Relaxed surfaces of SiGa3As3 (R3)

Miller indices refer to the conventional cell with roughly a = 10.5 Å, c = 9.8 Å. A slab's termination, or an adsorbate's site, needn't be the most stable one. Unless it was free, the lattice is the bulk crystal's, which may come from another functional.

A (41-50) slab (36 As, 36 Ga and 12 Si atoms), relaxed in r2SCAN with the first 28 atoms held:
84
Lattice="9.7597 0 0 -3.2532 16.1112 0 0 0 24.0092" pbc="T T F"
Ga 3.255 1.183 11.027
Ga -0.042 3.427 11.049
As 2.416 3.469 10.995
As -0.783 5.795 10.958
Ga 6.509 5.76 10.961
Ga 3.211 8.027 10.956
As 5.669 8.053 11.02
As 2.416 10.343 10.991
Ga -0.042 10.411 11
Si -0.876 12.659 11.002
Si 6.545 12.659 11.002
Ga 3.255 14.922 11.017
As 5.724 14.902 10.988
As 5.724 1.168 11.059
Ga -0.042 13.781 12.95
Ga 9.718 0.054 12.993
Si 6.545 2.302 12.995
Si 8.883 2.302 12.995
As 5.724 4.545 12.982
Ga 3.255 4.565 13.01
Ga 0.002 6.937 13.02
As -0.838 9.223 12.989
Ga 6.464 9.181 13.043
Ga 3.255 11.514 12.955
As 5.724 11.549 12.951
As 2.416 13.807 13.013
As -0.838 16.097 12.984
As 2.471 6.922 13.053
Si 5.705 1.343 6.699
As 2.563 3.441 6.829
As 5.759 8.24 6.777
As 2.594 10.527 6.763
As -0.705 12.786 6.763
As 5.739 15.078 6.753
As -0.665 5.91 6.94
Ga 0.274 10.671 7.418
Ga 6.749 12.995 7.434
Ga 3.386 15.341 7.411
Si 3.557 1.438 7.497
Ga 0.253 3.703 7.534
Ga 6.707 6.131 7.467
Ga 3.408 8.35 7.453
Ga 6.396 2.264 8.87
Ga 6.476 16.06 8.881
As 2.45 0.008 8.98
As 8.867 2.241 9.032
Ga 3.192 4.642 8.957
As 5.648 4.596 8.994
Si 0.031 6.908 8.982
Si 2.366 6.885 9.004
As -0.806 9.139 9.002
Ga 6.48 9.139 8.959
Ga 3.218 11.489 8.958
Ga -0.061 13.737 8.992
As 2.403 13.798 9.005
As 5.703 11.506 9.079
As 5.708 1.184 14.926
Ga 3.244 1.147 14.986
Ga -0.096 3.372 15.023
As 2.384 3.435 15.016
As -0.856 5.718 14.994
Si 5.612 8.019 14.978
Si 3.277 8.055 15.016
As 2.458 10.295 14.978
As -0.815 12.639 15.029
As 5.633 14.927 14.967
Ga 6.442 5.767 15.077
Ga -0.016 10.283 15.071
Ga 6.469 12.641 15.094
Ga 3.157 14.913 15.107
Ga 0.219 0.281 16.524
Ga 3.525 4.926 16.528
Ga 0.174 7.274 16.52
Ga 6.639 9.469 16.545
Si 0.312 14.088 16.463
Ga 6.78 2.624 16.593
Ga 3.446 11.879 16.588
As 2.588 0.008 17.107
As 2.558 7.115 17.076
As -0.771 9.364 17.233
As 5.779 11.635 17.217
As 9.096 2.413 17.266
As 5.807 4.724 17.263
Si 2.447 13.977 17.271

A (11-20) slab (24 As, 24 Ga and 8 Si atoms), relaxed in r2SCAN with the first 20 atoms held:
56
Lattice="8.9116 0 0 3.5716 13.3381 0 0 0 24.5519" pbc="T T F"
Ga 9.746 5.715 10.715
Ga 11.532 12.384 10.715
As 2.66 4.068 10.766
As 4.446 10.737 10.766
As 3.604 0.235 11.447
As 5.39 6.904 11.447
Ga 1.779 1.898 11.462
Ga 3.565 8.567 11.462
As 6.231 3.123 12.244
As 8.017 9.792 12.244
Ga 4.422 4.786 12.308
Ga 6.208 11.455 12.308
Ga 5.375 0.98 13.022
Ga 7.161 7.649 13.022
As 8.961 5.959 13.057
As 10.747 12.628 13.057
As 0.874 2.079 13.768
Ga 8.003 3.787 13.789
As 2.66 8.748 13.768
Ga 9.789 10.456 13.789
As 3.743 9.712 6.767
As 6.491 12.544 7.603
As 4.74 5.959 7.651
Ga 11.416 11.552 7.659
Ga 4.261 13.284 8.049
Ga 3.224 7.802 8.108
As 5.402 2.013 8.28
As 7.221 8.637 8.305
Ga 5.506 10.368 8.443
Ga 4.112 3.95 8.831
Si 8.125 5.039 9.083
Si 4.456 0.04 9.199
Si 6.423 6.618 9.228
Si 9.682 11.713 9.306
Ga 7.126 2.989 9.823
Ga 8.82 9.552 9.866
As 8.887 1.227 10.005
As 10.649 7.885 10.033
Si 3.343 4.926 14.525
Si 8.894 0.07 14.593
Si 10.671 6.642 14.579
Si 5.286 11.811 14.581
Ga 4.578 9.608 14.918
As 4.425 1.132 15.37
Ga 2.539 2.8 15.406
As 6.217 7.91 15.399
Ga 5.229 5.742 15.606
Ga 7.351 12.139 15.695
As 6.968 4.171 16.102
As 9.223 10.744 16.242
Ga 6.52 1.833 16.294
Ga 8.38 8.503 16.325
As 8.496 0.637 16.946
As 10.083 6.855 16.907
Ga 9.159 4.587 16.959
As 1.25 2.464 17.516

A (3-1-24) slab (36 As, 36 Ga and 12 Si atoms), relaxed in r2SCAN with the first 28 atoms held:
84
Lattice="6.904 0 0 -2.3051 22.7834 0 0 0 24.0269" pbc="T T F"
As 1.212 0.803 11.022
Ga 1.152 3.287 11.003
As 5.733 4.041 11.009
Ga 5.775 6.476 11.019
Ga 3.462 9.77 10.955
As 1.147 10.568 10.991
Ga 1.11 13.01 11.044
As -1.182 13.834 11.002
Ga -1.223 16.283 11
Si 3.414 17.063 10.969
Ga 3.431 19.46 11.002
As 1.135 20.404 11.035
Si 3.465 0.009 11.052
As 3.428 7.291 11.079
Ga 2.309 16.279 12.948
Ga 6.834 0.008 12.993
Si 4.566 0.788 12.961
Ga 4.583 3.186 12.995
As 2.287 4.129 13.028
Si 2.312 6.518 13.044
As 0.06 7.312 13.014
Ga 0 9.796 12.996
As 4.58 10.55 13.001
Ga 4.622 12.985 13.011
As -0.006 17.077 12.984
Ga -0.043 19.519 13.037
As 4.57 20.343 12.995
As 2.276 13.8 13.072
Si 5.475 3.908 6.598
As 0.998 0.748 6.794
As 1.154 10.451 6.846
As -1.26 13.708 6.753
As 1.025 20.255 6.781
As 3.257 7.352 6.906
As 3.284 16.923 6.943
Ga 0.693 3.134 7.375
Ga 5.39 6.162 7.41
Ga 0.867 12.795 7.46
Ga -1.415 15.978 7.487
Ga 3.12 19.312 7.506
Ga 0.794 22.58 7.477
Si 3.179 9.564 7.572
Ga 4.675 3.344 8.839
Ga 0.055 0.038 8.939
Ga 4.627 13.003 8.936
Ga 0.043 19.569 8.936
As 2.308 4.045 8.984
Ga 2.253 6.489 9.028
As -0.04 7.317 8.992
Ga -0.031 9.752 8.973
Si 4.631 10.609 8.983
Si 2.333 16.292 9.034
As 0.082 17.089 9.039
As 4.633 20.364 9.046
As 4.6 0.823 9.102
As 2.32 13.908 9.056
Si 3.437 7.318 14.946
Ga 3.513 0.08 15.011
As 1.187 0.85 14.952
As 5.744 4.077 14.994
As 1.16 10.652 14.996
As -1.089 13.807 15.029
Ga -1.148 16.283 15.005
As 3.441 17.054 15
Ga 3.502 19.471 15.029
Ga 1.154 3.312 15.12
Ga 5.715 6.541 15.079
Ga 3.458 9.716 15.069
Si 1.188 13.045 15.117
As 1.173 20.36 15.054
Ga 1.998 6.281 16.536
Ga 1.936 15.941 16.527
Si -0.305 19.301 16.479
Ga 4.301 22.625 16.529
Ga 4.263 3.03 16.591
Ga -0.333 9.525 16.578
Ga 4.19 12.756 16.576
As 4.457 0.677 17.235
As -0.133 7.212 17.228
As 4.453 10.454 17.226
Si 2.034 13.648 17.212
As -0.153 17.115 17.173
As 4.595 20.241 17.16
As 2.136 3.959 17.282

A (01-12) slab (18 As, 18 Ga and 6 Si atoms), relaxed in r2SCAN with the first 16 atoms held:
42
Lattice="6.904 0 0 0 10.5473 0 0 0 26.5022" pbc="T T F"
Si 6.871 5.274 10.924
Ga 1.176 0.726 11.274
As 5.734 1.458 11.638
Ga 6.888 7.481 11.861
As 4.592 8.342 12.248
Ga 5.767 3.8 12.46
As 3.452 4.526 12.795
Si 4.617 0 13.166
As 2.365 0.747 13.438
Ga 3.415 6.767 13.767
As 1.123 7.545 14.039
Ga 2.305 3.054 14.359
As 6.885 3.749 14.649
Ga 1.082 9.813 14.963
Si 5.719 0 15.228
Ga 0.023 6 15.578
As 6.668 6.701 7.149
As 5.566 3.095 7.74
Ga 1.767 5.484 7.701
Ga 1.036 3.158 8.056
As 4.496 9.849 8.203
Ga 6.555 8.692 8.527
Si 5.744 5.228 8.836
As 3.557 6.083 9.211
Ga 4.734 1.439 9.37
As 2.394 2.198 9.778
Ga 3.564 8.442 9.985
As 1.195 9.031 10.349
Ga 2.255 4.518 10.688
As 4.601 6.779 15.838
Ga 5.786 2.183 16.238
As 3.505 3.143 16.579
Ga 4.68 9.033 16.849
As 2.285 9.836 17.169
Si 3.661 5.394 17.495
Ga 1.892 1.665 17.685
As 1.355 5.989 17.69
Ga 0.719 8.276 18.222
As 6.664 2.175 18.591
Ga 6.517 4.593 18.705
As 5.433 8.372 19.136
Si 4.766 5.993 19.51
